Relaxed structures: P21/m NbSe3(10-1) on Ibam Ba2ZnBi2(110)

2 cells of NbSe3(10-1) on 2 of Ba2ZnBi2(110), with [010] along [001]; the film is strained by +2.7% and +1.5% in the plane and −1.1% along its normal. The learned potential PET-MAD placed the film on the substrate, for up to three pairs of terminations. DFT then relaxed up to 6 Å on each side of the interface, with the rest of the substrate held and the rest of the film rigid, and the same atoms of each slab alone.

The interface (32 Ba, 32 Bi, 24 Nb, 72 Se and 16 Zn atoms), relaxed in r2SCAN+rVV10:
176
Lattice="7.094 0 0 0 16.1349 0 0 0 57.6" pbc="T T F"
Ba 3.542 1.131 7.053
Ba 7.089 9.199 7.053
Bi 7.091 1.103 7.516
Bi 3.544 9.17 7.516
Ba 7.093 4.511 8.675
Ba 3.546 12.579 8.675
Bi 3.542 3.931 8.97
Bi 7.089 11.999 8.97
Zn 1.706 1.845 9.668
Zn 5.381 1.844 9.667
Zn 1.834 9.911 9.667
Zn 5.253 9.913 9.668
Bi 7.091 7.771 10.258
Bi 3.544 15.839 10.258
Ba 3.545 7.163 10.604
Ba 7.092 15.231 10.604
Bi 7.091 2.594 11.768
Bi 3.544 10.661 11.768
Ba 3.547 2.62 12.432
Ba 0 10.687 12.432
Ba 0 5.844 13.367
Ba 3.547 13.912 13.367
Bi 3.547 5.857 14.059
Bi 0 13.924 14.059
Ba 0 1.25 15.13
Ba 3.547 9.318 15.13
Bi 3.547 0.684 15.528
Bi 0 8.751 15.528
Zn 1.774 6.613 16.156
Zn 5.321 6.613 16.156
Zn 1.774 14.68 16.156
Zn 5.321 14.68 16.156
Bi 0 4.474 16.783
Bi 3.547 12.541 16.783
Ba 3.547 3.907 17.181
Ba 0 11.975 17.181
Bi 3.547 7.368 18.253
Bi 0 15.436 18.253
Ba 0 7.381 18.945
Ba 3.547 15.448 18.945
Ba 0 2.538 19.879
Ba 3.547 10.605 19.879
Bi 3.547 2.55 20.572
Bi 0 10.618 20.572
Ba 3.547 6.011 21.643
Ba 0 14.079 21.643
Bi 0 5.445 22.041
Bi 3.547 13.512 22.041
Zn 1.774 3.306 22.668
Zn 5.321 3.306 22.668
Zn 1.774 11.374 22.668
Zn 5.321 11.374 22.668
Bi 0 1.168 23.296
Bi 3.547 9.235 23.296
Ba 3.547 0.601 23.694
Ba 0 8.669 23.694
Bi 3.547 4.062 24.765
Bi 0 12.13 24.765
Ba 0 4.075 25.458
Ba 3.547 12.142 25.458
Ba 3.547 7.299 26.392
Ba 0 15.366 26.392
Bi 3.544 15.384 27.021
Bi 0.008 7.229 27.122
Ba 0.007 10.711 28.139
Ba 3.546 2.775 28.179
Bi 7.092 2.194 28.632
Bi 3.559 10.145 28.58
Zn 1.769 16.128 29.114
Zn 5.318 16.126 29.11
Zn 5.367 7.95 29.242
Zn 1.749 7.957 29.246
Bi 7.092 13.944 29.648
Bi 3.553 5.941 29.875
Ba 3.545 13.426 30.195
Ba 0.016 5.326 30.894
Bi 3.544 0.778 31.076
Bi 0.015 8.893 31.195
Ba 7.079 0.435 31.893
Ba 3.574 8.886 32.02
Se 0.001 12.243 33.219
Se 3.549 12.351 33.423
Se 1.773 4.594 34.044
Se 5.324 4.71 34.141
Se 1.799 1.874 34.18
Se 5.305 1.878 34.205
Se 1.745 7.14 34.26
Se 1.736 15.044 34.32
Se 5.364 15.023 34.323
Se 5.314 7.134 34.424
Se 0.004 10.408 34.768
Se 3.544 10.517 34.988
Nb 1.584 12.444 35.327
Nb 5.512 12.44 35.327
Nb 3.558 0.457 35.599
Nb 7.09 0.503 35.648
Nb 0.118 5.787 35.809
Nb 3.418 5.775 35.799
Se 0.013 3.169 36.707
Se 3.536 3.168 36.705
Se 3.548 13.726 36.69
Se -0.001 13.858 36.808
Se 0.02 8.309 37.003
Se 3.524 8.322 36.989
Se 1.796 0.557 37.564
Se 5.302 0.56 37.57
Se 5.312 5.698 37.721
Se 1.775 5.699 37.83
Se 1.746 11.176 37.789
Se 5.346 11.168 37.791
Nb 1.774 3.089 38.664
Nb 5.321 3.089 38.664
Nb 1.773 8.408 39.007
Nb 5.32 8.408 39.007
Nb 3.545 12.553 39.201
Nb 7.092 12.553 39.201
Se 1.773 14.497 39.639
Se 5.32 14.497 39.639
Se 0.002 1.757 40.125
Se 3.549 1.757 40.125
Se 0.002 9.996 40.248
Se 3.549 9.996 40.248
Se 3.545 4.143 40.379
Se 7.092 4.143 40.379
Se 3.545 7.055 40.39
Se 7.092 7.055 40.39
Se 1.773 12.718 41.186
Se 5.32 12.718 41.186
Se 3.544 15.748 42.748
Se 7.091 15.748 42.748
Se 1.775 5.262 43.537
Se 5.322 5.262 43.537
Se 1.773 8.194 43.549
Se 5.32 8.194 43.549
Se 1.771 2.324 43.678
Se 5.318 2.324 43.678
Se 1.772 10.576 43.793
Se 5.319 10.576 43.793
Se 0 13.963 44.288
Se 3.547 13.963 44.288
Nb 1.771 15.91 44.733
Nb 5.318 15.91 44.733
Nb 3.546 3.915 44.919
Nb 7.093 3.915 44.919
Nb 3.545 9.251 45.262
Nb 7.092 9.251 45.262
Se 3.546 1.141 46.136
Se 7.093 1.141 46.136
Se 0 6.627 46.095
Se 3.547 6.627 46.095
Se 3.546 11.765 46.404
Se 7.093 11.765 46.404
Se 1.771 4.001 46.9
Se 5.318 4.001 46.9
Se 1.771 9.15 47.203
Se 5.318 9.15 47.203
Se 1.774 14.65 47.166
Se 5.321 14.65 47.166
Nb 1.774 6.527 48.052
Nb 5.321 6.527 48.052
Nb 1.773 11.841 48.385
Nb 5.32 11.841 48.385
Nb 3.545 16.001 48.571
Nb 7.092 16.001 48.571
Se 1.772 1.813 49.075
Se 5.319 1.813 49.075
Se -0.001 5.188 49.505
Se 3.546 5.188 49.505
Se 0.001 13.431 49.595
Se 3.548 13.431 49.595
Se 0 7.598 49.743
Se 3.547 7.598 49.743
Se 3.544 10.492 49.75
Se 7.091 10.492 49.75
Se 1.772 16.109 50.551
Se 5.319 16.109 50.551

The strained slab of P21/m NbSe3(10-1) alone (24 Nb and 72 Se atoms), relaxed in r2SCAN+rVV10:
96
Lattice="7.094 0 0 0 16.1349 0 0 0 30.24" pbc="T T F"
Se 0.006 12.323 6.508
Se 3.553 12.323 6.508
Se 1.781 1.81 7.302
Se 5.328 1.81 7.302
Se 1.78 4.627 7.322
Se 5.327 4.627 7.322
Se 1.78 14.996 7.459
Se 5.327 14.996 7.459
Se 1.781 7.097 7.567
Se 5.328 7.097 7.567
Se 0.006 10.475 7.993
Se 3.553 10.475 7.993
Nb 1.78 12.419 8.482
Nb 5.327 12.419 8.482
Nb 0.007 0.45 8.697
Nb 3.554 0.45 8.697
Nb 0.007 5.739 8.978
Nb 3.554 5.739 8.978
Se 0.008 3.132 9.856
Se 3.555 3.132 9.856
Se 0.006 13.763 9.923
Se 3.553 13.763 9.923
Se 0.007 8.267 10.163
Se 3.554 8.267 10.163
Se 1.781 0.517 10.681
Se 5.328 0.517 10.681
Se 1.78 11.134 10.925
Se 5.327 11.134 10.925
Se 1.78 5.644 10.968
Se 5.327 5.644 10.968
Nb 1.782 3.031 11.819
Nb 5.329 3.031 11.819
Nb 1.78 8.35 12.162
Nb 5.327 8.35 12.162
Nb 0.006 12.495 12.355
Nb 3.553 12.495 12.355
Se 1.78 14.439 12.793
Se 5.327 14.439 12.793
Se 0.01 1.699 13.28
Se 3.557 1.699 13.28
Se 0.009 9.938 13.403
Se 3.556 9.938 13.403
Se 0.005 4.085 13.533
Se 3.552 4.085 13.533
Se 0.006 6.997 13.545
Se 3.553 6.997 13.545
Se 1.781 12.66 14.34
Se 5.328 12.66 14.34
Se 0.005 15.69 15.902
Se 3.552 15.69 15.902
Se 1.783 5.204 16.692
Se 5.33 5.204 16.692
Se 1.78 8.136 16.704
Se 5.327 8.136 16.704
Se 1.779 2.266 16.833
Se 5.326 2.266 16.833
Se 1.779 10.518 16.948
Se 5.326 10.518 16.948
Se 0.008 13.905 17.443
Se 3.555 13.905 17.443
Nb 1.779 15.852 17.888
Nb 5.326 15.852 17.888
Nb 0.007 3.857 18.074
Nb 3.554 3.857 18.074
Nb 0.006 9.193 18.416
Nb 3.553 9.193 18.416
Se 0.008 6.569 19.25
Se 3.555 6.569 19.25
Se 0.007 1.083 19.291
Se 3.554 1.083 19.291
Se 0.006 11.707 19.559
Se 3.553 11.707 19.559
Se 1.778 3.942 20.054
Se 5.325 3.942 20.054
Se 1.782 14.591 20.321
Se 5.329 14.591 20.321
Se 1.778 9.092 20.358
Se 5.325 9.092 20.358
Nb 1.781 6.469 21.207
Nb 5.328 6.469 21.207
Nb 1.781 11.783 21.54
Nb 5.328 11.783 21.54
Nb 0.006 15.943 21.725
Nb 3.553 15.943 21.725
Se 1.78 1.755 22.23
Se 5.327 1.755 22.23
Se 0.007 5.129 22.659
Se 3.554 5.129 22.659
Se 0.009 13.373 22.75
Se 3.556 13.373 22.75
Se 0.008 7.54 22.898
Se 3.555 7.54 22.898
Se 0.005 10.434 22.905
Se 3.552 10.434 22.905
Se 1.78 16.051 23.705
Se 5.327 16.051 23.705
